Relaxed crystal structures

W3FeB3 (Cmcm), no spin, relaxed in r2SCAN:
{"group": "Cmcm", "cell": {"a": 3.163, "b": 8.444, "c": 10.735}, "sites": [["W", "4c", 0, 0.0045, 0.25], ["W", "8f", 0, 0.2902, 0.1055], ["Fe", "4a", 0, 0, 0], ["B", "4c", 0, 0.7105, 0.25], ["B", "8f", 0, 0.414, 0.6021]]}

Hf3CoB3 (Cmcm), relaxed in r2SCAN:
{"group": "Cmcm", "cell": {"a": 3.399, "b": 9.007, "c": 11.249}, "sites": [["Hf", "4c", 0, 0.0019, 0.25], ["Hf", "8f", 0, 0.2963, 0.1034], ["Co", "4a", 0, 0, 0], ["B", "4c", 0, 0.6973, 0.25], ["B", "8f", 0, 0.4099, 0.6066]]}

Ta3OsB3 (Cmcm), no spin, relaxed in r2SCAN:
{"group": "Cmcm", "cell": {"a": 3.246, "b": 8.947, "c": 11.329}, "sites": [["Ta", "4c", 0, 0.003, 0.25], ["Ta", "8f", 0, 0.2909, 0.1075], ["Os", "4a", 0, 0, 0], ["B", "4c", 0, 0.7077, 0.25], ["B", "8f", 0, 0.4025, 0.6118]]}

Ta3FeB3 (Cmcm), relaxed in r2SCAN:
{"group": "Cmcm", "cell": {"a": 3.261, "b": 8.668, "c": 11.075}, "sites": [["Ta", "4c", 0, 0.0047, 0.25], ["Ta", "8f", 0, 0.2966, 0.1036], ["Fe", "4a", 0, 0, 0], ["B", "4c", 0, 0.7118, 0.25], ["B", "8f", 0, 0.4063, 0.6082]]}
